Relaxed structures from a DFT study of the coincidence interface of Si-terminated NiSi2(111) with Ti-terminated TiN(111)

They can include metastable forms and reference structures, such as a clean host or a free molecule. Learned potentials proposed many of the starting structures, and made any amorphous part.

A slab (N36Ni35Si70Ti48), relaxed in r2SCAN with the first 45 atoms held:
189
Lattice="9.52 3.2978 0 -7.616 6.5957 0 0 0 36.4837" pbc="T T F"
N 3.159 1.16 12.635
N 0.298 1.736 12.728
N 5.088 3.351 12.728
N -3.525 4.99 12.728
N -2.553 2.259 12.772
N 7.909 2.808 12.802
N 2.236 3.923 12.767
N -0.643 4.45 12.802
N -6.388 5.575 12.767
N 4.115 6.117 12.802
N 1.255 6.657 12.846
N -1.603 7.174 12.767
Ti 4.713 1.685 13.771
Ti 1.927 2.243 13.771
Ti -4.779 6.147 13.771
Ti -0.06 0.109 13.915
Ti 3.858 4.474 13.915
Ti -1.937 5.493 13.915
Ti -0.969 2.775 14.025
Ti -3.791 3.374 14.025
Ti 6.621 3.928 14.025
Ti 0.981 4.978 14.01
Ti 2.846 7.258 14.01
Ti -0.061 7.733 14.01
Si 1.123 2.339 16.043
Si 5.198 2.334 16.043
Si -4.46 5.403 16.043
Si 2.999 5.609 16.028
Si -0.524 5.67 16.028
Si 1.29 8.69 16.028
Si -2.553 2.259 16.077
Ni 3.159 1.16 16.504
Ni -0.689 1.115 16.702
Ni -2.494 4.446 16.702
Ni 5.044 4.515 16.702
Ni 1.221 4.475 16.961
Ni 3.162 7.718 16.961
Ni -0.617 7.777 16.961
Si -0.66 3.339 17.55
Si 3.171 3.349 17.457
Si 6.956 3.378 17.55
Si -6.358 6.672 17.457
Si -2.567 6.651 17.457
Si 5.085 6.657 17.55
Si 1.255 6.657 17.675
Ti -0.018 0.06 6.61
Ti 4.749 1.712 6.607
Ti 1.886 2.262 6.607
Ti -0.969 2.808 6.611
Ti -3.82 3.356 6.611
Ti 6.651 3.911 6.611
Ti 3.795 4.461 6.61
Ti 0.936 5.009 6.614
Ti -1.916 5.555 6.61
Ti -4.774 6.103 6.607
Ti 2.842 7.204 6.614
Ti -0.012 7.757 6.614
N 1.568 0.61 7.754
N -1.287 1.158 7.765
N 6.332 2.258 7.762
N 3.478 2.813 7.754
N 0.622 3.359 7.762
N -2.232 3.906 7.765
N -5.093 4.459 7.762
N 5.381 5.012 7.765
N 2.525 5.562 7.764
N -0.328 6.104 7.764
N -3.185 6.654 7.754
N 1.568 8.304 7.764
Ti 3.159 1.16 8.958
Ti 0.3 1.713 8.981
Ti -2.553 2.259 8.995
Ti 7.917 2.807 8.992
Ti 5.067 3.36 8.981
Ti 2.21 3.915 8.981
Ti -0.646 4.457 8.992
Ti -3.506 5.003 8.981
Ti -6.368 5.557 8.981
Ti 4.11 6.11 8.992
Ti 1.255 6.657 9.001
Ti -1.597 7.2 8.981
N 4.756 1.711 10.241
N 1.883 2.268 10.241
N -4.778 6.097 10.241
N -0.034 0.054 10.264
N -0.968 2.807 10.273
N -3.82 3.359 10.273
N 6.648 3.911 10.273
N 3.797 4.479 10.264
N 0.945 5.014 10.276
N -1.902 5.543 10.264
N 2.833 7.209 10.276
N -0.012 7.746 10.276
Ti 1.562 0.605 11.481
Ti 6.36 2.26 11.54
Ti 3.477 2.821 11.481
Ti 0.606 3.382 11.54
Ti -5.105 4.434 11.54
Ti -3.177 6.65 11.481
Ti -1.285 1.157 11.552
Ti -2.232 3.909 11.552
Ti 5.378 5.01 11.552
Ti 2.517 5.565 11.575
Ti -0.321 6.11 11.575
Ti 1.57 8.295 11.575
Si 3.159 1.16 18.936
Si -0.652 1.153 19.046
Si -2.545 4.459 19.046
Si 5.059 4.464 19.046
Si 1.254 4.466 19.196
Si -0.642 7.753 19.196
Si 3.153 7.751 19.196
Ni 3.19 3.333 19.839
Ni -2.59 6.643 19.839
Ni -6.354 6.696 19.839
Ni -0.671 3.335 19.888
Ni 6.958 3.39 19.888
Ni 5.095 6.649 19.888
Ni 1.255 6.657 20.006
Si 5.066 2.244 20.649
Si 1.266 2.269 20.649
Si -4.471 5.562 20.649
Si -2.553 2.259 20.7
Si -0.676 5.546 20.664
Si 3.182 5.539 20.664
Si 1.259 8.884 20.664
Si -0.659 3.346 22.216
Si 3.175 3.344 22.184
Si 6.961 3.374 22.216
Si -6.356 6.677 22.184
Si -2.574 6.65 22.184
Si 5.079 6.654 22.216
Si 1.255 6.657 22.281
Ni 5.071 2.247 22.988
Ni -2.553 2.259 23.036
Ni 1.262 2.273 22.988
Ni -0.673 5.548 22.993
Ni 3.179 5.541 22.993
Ni -4.472 5.557 22.988
Ni 1.26 8.881 22.993
Si -0.64 1.173 23.794
Si 3.159 1.16 23.776
Si 5.069 4.444 23.794
Si -2.568 4.459 23.794
Si 1.254 4.463 23.777
Si -0.644 7.754 23.777
Si 3.155 7.752 23.777
Si -2.553 2.259 25.349
Si 1.257 2.263 25.322
Si 5.065 2.256 25.322
Si -4.461 5.558 25.322
Si -0.658 5.555 25.328
Si 3.166 5.551 25.328
Si 1.257 8.864 25.328
Ni -0.642 1.165 26.121
Ni 3.159 1.16 26.105
Ni 5.064 4.449 26.121
Ni -2.561 4.462 26.121
Ni 1.253 4.461 26.105
Ni -0.645 7.756 26.105
Ni 3.157 7.753 26.105
Si -0.651 3.363 26.896
Si 3.156 3.357 26.894
Si 6.972 3.358 26.896
Si -6.358 6.655 26.894
Si -2.553 6.66 26.894
Si 1.255 6.657 26.892
Si 5.06 6.653 26.896
Si -0.646 1.162 28.485
Si 3.159 1.16 28.477
Si -2.556 4.46 28.485
Si 1.255 4.458 28.477
Si 5.063 4.455 28.485
Si -0.648 7.756 28.477
Si 3.159 7.755 28.477
Ni -0.649 3.361 29.179
Ni 3.156 3.358 29.178
Ni 6.969 3.358 29.179
Ni -6.359 6.655 29.178
Ni -2.553 6.659 29.178
Ni 1.255 6.657 29.176
Ni 5.061 6.655 29.179
Si -2.553 2.259 29.891
Si 1.254 2.259 29.892
Si 5.063 2.26 29.892
Si -4.456 5.557 29.892
Si -0.649 5.559 29.889
Si 3.157 5.556 29.889
Si 1.257 8.854 29.889

A slab (N36Ni35Si70Ti48, net moment 7.3 μB), relaxed in r2SCAN with the first 45 atoms held:
189
Lattice="9.52 3.2978 0 -7.616 6.5957 0 0 0 36.4837" pbc="T T F"
N 3.157 1.16 12.635
N 0.295 1.735 12.728
N 5.086 3.35 12.728
N -3.527 4.989 12.728
N -2.555 2.259 12.772
N 7.906 2.807 12.802
N 2.233 3.922 12.767
N -0.645 4.449 12.802
N -6.39 5.574 12.767
N 4.113 6.116 12.802
N 1.253 6.656 12.846
N -1.605 7.173 12.767
Ti 4.711 1.685 13.771
Ti 1.925 2.243 13.771
Ti -4.781 6.147 13.771
Ti -0.063 0.108 13.915
Ti 3.856 4.473 13.915
Ti -1.939 5.493 13.915
Ti -0.971 2.774 14.025
Ti -3.794 3.373 14.025
Ti 6.619 3.927 14.025
Ti 0.978 4.978 14.01
Ti 2.843 7.257 14.01
Ti -0.063 7.733 14.01
Si 1.121 2.339 16.043
Si 5.196 2.333 16.043
Si -4.462 5.402 16.043
Si 2.997 5.609 16.028
Si -0.526 5.669 16.028
Si 1.288 8.69 16.028
Si -2.555 2.259 16.077
Ni 3.157 1.16 16.504
Ni -0.691 1.114 16.702
Ni -2.496 4.445 16.702
Ni 5.042 4.515 16.702
Ni 1.219 4.474 16.961
Ni 3.159 7.717 16.961
Ni -0.62 7.776 16.961
Si -0.662 3.339 17.55
Si 3.168 3.348 17.457
Si 6.953 3.377 17.55
Si -6.361 6.671 17.457
Si -2.57 6.651 17.457
Si 5.083 6.656 17.55
Si 1.253 6.656 17.675
Ti -0.02 0.059 6.603
Ti 4.747 1.711 6.601
Ti 1.884 2.261 6.601
Ti -0.972 2.808 6.604
Ti -3.823 3.356 6.604
Ti 6.649 3.91 6.604
Ti 3.792 4.461 6.603
Ti 0.933 5.008 6.607
Ti -1.918 5.554 6.603
Ti -4.777 6.102 6.601
Ti 2.839 7.203 6.607
Ti -0.014 7.756 6.607
N 1.566 0.609 7.753
N -1.289 1.158 7.763
N 6.33 2.257 7.76
N 3.475 2.812 7.753
N 0.62 3.359 7.76
N -2.235 3.905 7.763
N -5.095 4.459 7.76
N 5.379 5.011 7.763
N 2.523 5.561 7.763
N -0.33 6.103 7.763
N -3.187 6.653 7.753
N 1.566 8.303 7.763
Ti 3.157 1.16 8.959
Ti 0.298 1.713 8.982
Ti -2.555 2.259 8.996
Ti 7.915 2.806 8.994
Ti 5.065 3.359 8.982
Ti 2.208 3.914 8.982
Ti -0.648 4.457 8.994
Ti -3.509 5.003 8.982
Ti -6.371 5.556 8.982
Ti 4.108 6.109 8.994
Ti 1.253 6.656 9.002
Ti -1.599 7.199 8.982
N 4.754 1.711 10.238
N 1.881 2.267 10.238
N -4.781 6.096 10.238
N -0.037 0.053 10.26
N -0.97 2.806 10.269
N -3.822 3.358 10.269
N 6.646 3.91 10.269
N 3.795 4.478 10.26
N 0.943 5.013 10.273
N -1.904 5.543 10.26
N 2.83 7.209 10.273
N -0.015 7.746 10.273
Ti 1.559 0.604 11.482
Ti 6.358 2.259 11.541
Ti 3.474 2.822 11.482
Ti 0.604 3.382 11.541
Ti -5.107 4.433 11.541
Ti -3.179 6.649 11.482
Ti -1.287 1.156 11.552
Ti -2.234 3.909 11.552
Ti 5.375 5.01 11.552
Ti 2.515 5.564 11.575
Ti -0.323 6.109 11.575
Ti 1.567 8.294 11.575
Si 3.157 1.16 18.935
Si -0.654 1.152 19.046
Si -2.547 4.458 19.046
Si 5.056 4.464 19.046
Si 1.252 4.466 19.196
Si -0.644 7.752 19.196
Si 3.15 7.75 19.196
Ni 3.187 3.333 19.839
Ni -2.592 6.642 19.839
Ni -6.357 6.695 19.839
Ni -0.674 3.334 19.888
Ni 6.956 3.389 19.888
Ni 5.092 6.648 19.888
Ni 1.253 6.656 20.007
Si 5.064 2.244 20.649
Si 1.264 2.269 20.649
Si -4.474 5.562 20.649
Si -2.555 2.259 20.7
Si -0.679 5.546 20.665
Si 3.18 5.538 20.665
Si 1.257 8.884 20.665
Si -0.661 3.345 22.216
Si 3.172 3.343 22.184
Si 6.959 3.373 22.216
Si -2.576 6.65 22.184
Si -6.358 6.677 22.184
Si 5.077 6.654 22.216
Si 1.253 6.656 22.282
Ni 5.069 2.246 22.988
Ni -2.555 2.259 23.036
Ni 1.26 2.272 22.988
Ni -0.676 5.548 22.994
Ni 3.177 5.54 22.994
Ni -4.474 5.556 22.988
Ni 1.257 8.88 22.994
Si -0.642 1.172 23.795
Si 3.157 1.16 23.776
Si 5.067 4.443 23.795
Si -2.571 4.459 23.795
Si 1.251 4.462 23.777
Si -0.646 7.754 23.777
Si 3.153 7.752 23.777
Si -2.555 2.259 25.349
Si 1.255 2.262 25.322
Si 5.062 2.255 25.322
Si 3.163 5.55 25.328
Si -4.463 5.557 25.322
Si -0.66 5.554 25.328
Si 1.255 8.864 25.328
Ni -0.644 1.165 26.121
Ni 3.157 1.16 26.105
Ni 5.062 4.449 26.121
Ni -2.563 4.461 26.121
Ni 1.251 4.46 26.105
Ni -0.648 7.755 26.105
Ni 3.155 7.752 26.105
Si -0.653 3.363 26.896
Si 3.154 3.356 26.894
Si 6.97 3.357 26.896
Si -6.36 6.654 26.894
Si -2.555 6.659 26.894
Si 1.253 6.656 26.892
Si 5.058 6.652 26.896
Si -0.648 1.161 28.485
Si 3.157 1.16 28.477
Si -2.558 4.459 28.485
Si 1.252 4.458 28.477
Si 5.061 4.454 28.485
Si -0.651 7.755 28.477
Si 3.157 7.755 28.477
Ni -0.652 3.36 29.179
Ni 3.154 3.357 29.178
Ni 6.967 3.357 29.179
Ni -6.361 6.654 29.178
Ni -2.555 6.659 29.178
Ni 1.253 6.656 29.176
Ni 5.059 6.655 29.179
Si -2.555 2.259 29.891
Si 1.252 2.258 29.892
Si 5.061 2.26 29.892
Si -4.458 5.556 29.892
Si -0.651 5.559 29.888
Si 3.155 5.556 29.888
Si 1.255 8.853 29.888
